Relaxed crystal structures

Mg8NiIn2 (Immm), relaxed in r2SCAN:
{"group": "Immm", "cell": {"a": 4.84, "b": 6.643, "c": 14.352}, "sites": [["Mg", "4g", 0, 0.229, 0], ["Mg", "4i", 0, 0, 0.1832], ["Mg", "8l", 0, 0.2441, 0.3703], ["Ni", "2b", 0, 0.5, 0.5], ["In", "4j", 0.5, 0, 0.3197]]}

Sc4Co3NiIn2 (Amm2), relaxed in r2SCAN:
{"group": "Amm2", "cell": {"a": 3.382, "b": 10.046, "c": 10.165}, "sites": [["Sc", "2b", 0.5, 0, 0.417], ["Sc", "2b", 0.5, 0, 0.0573], ["Sc", "4e", 0.5, 0.3216, 0.2371], ["Co", "4d", 0, 0.1121, 0.2379], ["Co", "2a", 0, 0, 0.8499], ["Ni", "2a", 0, 0, 0.6208], ["In", "4d", 0, 0.25, -0.0128]]}

Sc2Co2NiCuIn2 (P-4m2), relaxed in r2SCAN:
{"group": "P-4m2", "cell": {"a": 4.453, "c": 6.252}, "sites": [["Co", "1a", 0, 0, 0], ["Co", "1b", 0.5, 0.5, 0], ["Ni", "1c", 0.5, 0.5, 0.5], ["Cu", "1d", 0, 0, 0.5], ["Sc", "2g", 0, 0.5, 0.2477], ["In", "2g", 0, 0.5, 0.7528]]}

Zr2Co2NiCuIn2 (P-4m2), relaxed in r2SCAN:
{"group": "P-4m2", "cell": {"a": 4.489, "c": 6.258}, "sites": [["Co", "1a", 0, 0, 0], ["Co", "1b", 0.5, 0.5, 0], ["Ni", "1c", 0.5, 0.5, 0.5], ["Cu", "1d", 0, 0, 0.5], ["Zr", "2g", 0, 0.5, 0.2454], ["In", "2g", 0, 0.5, 0.75]]}

Ti2Co2NiCuIn2 (P-4m2), relaxed in r2SCAN:
{"group": "P-4m2", "cell": {"a": 4.347, "c": 6.041}, "sites": [["Co", "1a", 0, 0, 0], ["Co", "1b", 0.5, 0.5, 0], ["Ni", "1c", 0.5, 0.5, 0.5], ["Cu", "1d", 0, 0, 0.5], ["Ti", "2g", 0, 0.5, 0.2382], ["In", "2g", 0, 0.5, 0.7457]]}

Ti2Co2NiCuIn2 (P-4m2), relaxed in PBEsol:
{"group": "P-4m2", "cell": {"a": 4.232, "c": 6.182}, "sites": [["Co", "1a", 0, 0, 0], ["Co", "1b", 0.5, 0.5, 0], ["Ni", "1c", 0.5, 0.5, 0.5], ["Cu", "1d", 0, 0, 0.5], ["Ti", "2g", 0, 0.5, 0.232], ["In", "2g", 0, 0.5, 0.7454]]}

Ti3Co2NiCuIn (Pmm2), relaxed in r2SCAN:
{"group": "Pmm2", "cell": {"a": 4.301, "b": 4.272, "c": 6.095}, "sites": [["Co", "1a", 0, 0, 0.0107], ["Co", "1d", 0.5, 0.5, 0.008], ["Ni", "1d", 0.5, 0.5, 0.4643], ["Cu", "1a", 0, 0, 0.4794], ["Ti", "1b", 0, 0.5, 0.2332], ["Ti", "1c", 0.5, 0, 0.7475], ["Ti", "1c", 0.5, 0, 0.2336], ["In", "1b", 0, 0.5, 0.7365]]}

Ti2Co2NiCuInSn (Pmm2), relaxed in PBEsol:
{"group": "Pmm2", "cell": {"a": 4.218, "b": 4.214, "c": 6.236}, "sites": [["Co", "1a", 0, 0, 0.0018], ["Co", "1d", 0.5, 0.5, 0], ["Ni", "1d", 0.5, 0.5, 0.4928], ["Cu", "1a", 0, 0, 0.4991], ["Ti", "1b", 0, 0.5, 0.2321], ["Ti", "1c", 0.5, 0, 0.7642], ["Sn", "1c", 0.5, 0, 0.251], ["In", "1b", 0, 0.5, 0.7446]]}

Ti2Co2NiCuIn2 (P-4m2), relaxed in PBEsol:
{"group": "P-4m2", "cell": {"a": 4.288, "c": 6.01}, "sites": [["Co", "1a", 0, 0, 0], ["Ni", "1b", 0.5, 0.5, 0], ["Cu", "1c", 0.5, 0.5, 0.5], ["Co", "1d", 0, 0, 0.5], ["Ti", "2g", 0, 0.5, 0.2425], ["In", "2g", 0, 0.5, 0.7491]]}

Ti2Co2NiCuInGa (Pmm2), relaxed in r2SCAN:
{"group": "Pmm2", "cell": {"a": 4.248, "b": 4.257, "c": 5.951}, "sites": [["Co", "1a", 0, 0, 0.014], ["Co", "1d", 0.5, 0.5, 0.014], ["Ni", "1d", 0.5, 0.5, 0.4849], ["Cu", "1a", 0, 0, 0.4857], ["Ti", "1b", 0, 0.5, 0.2415], ["Ti", "1c", 0.5, 0, 0.7636], ["Ga", "1c", 0.5, 0, 0.2502], ["In", "1b", 0, 0.5, 0.7469]]}

Ti2Co2NiCuIn2 (P4/nmm), relaxed in PBEsol:
{"group": "P4/nmm", "origin": 1, "cell": {"a": 4.248, "c": 12.285}, "sites": [["Ni", "2a", 0, 0, 0], ["Cu", "2b", 0, 0, 0.5], ["Co", "4f", 0, 0, 0.2457], ["Ti", "2c", 0, 0.5, 0.128], ["Ti", "2c", 0, 0.5, 0.6389], ["In", "2c", 0, 0.5, 0.374], ["In", "2c", 0, 0.5, 0.88]]}

Ti2Co2NiCuZnIn (P4/nmm), relaxed in r2SCAN:
{"group": "P4/nmm", "origin": 1, "cell": {"a": 4.241, "c": 11.9}, "sites": [["Ni", "2a", 0, 0, 0], ["Cu", "2b", 0, 0, 0.5], ["Co", "4f", 0, 0, 0.2337], ["Ti", "2c", 0, 0.5, 0.1174], ["Ti", "2c", 0, 0.5, 0.6475], ["In", "2c", 0, 0.5, 0.3694], ["Zn", "2c", 0, 0.5, 0.8829]]}

Ti5Co6Ni2Cu2In5 (I-4m2), relaxed in PBEsol:
{"group": "I-4m2", "cell": {"a": 4.227, "c": 30.811}, "sites": [["Co", "2a", 0, 0, 0], ["Co", "2b", 0, 0, 0.5], ["Co", "4e", 0, 0, 0.2007], ["Co", "4e", 0, 0, 0.299], ["Ni", "4e", 0, 0, 0.1009], ["Cu", "4e", 0, 0, 0.3996], ["Ti", "4f", 0, 0.5, 0.0467], ["Ti", "4f", 0, 0.5, 0.6542], ["Ti", "2c", 0, 0.5, 0.25], ["In", "4f", 0, 0.5, 0.1503], ["In", "4f", 0, 0.5, 0.5512], ["In", "2d", 0, 0.5, 0.75]]}
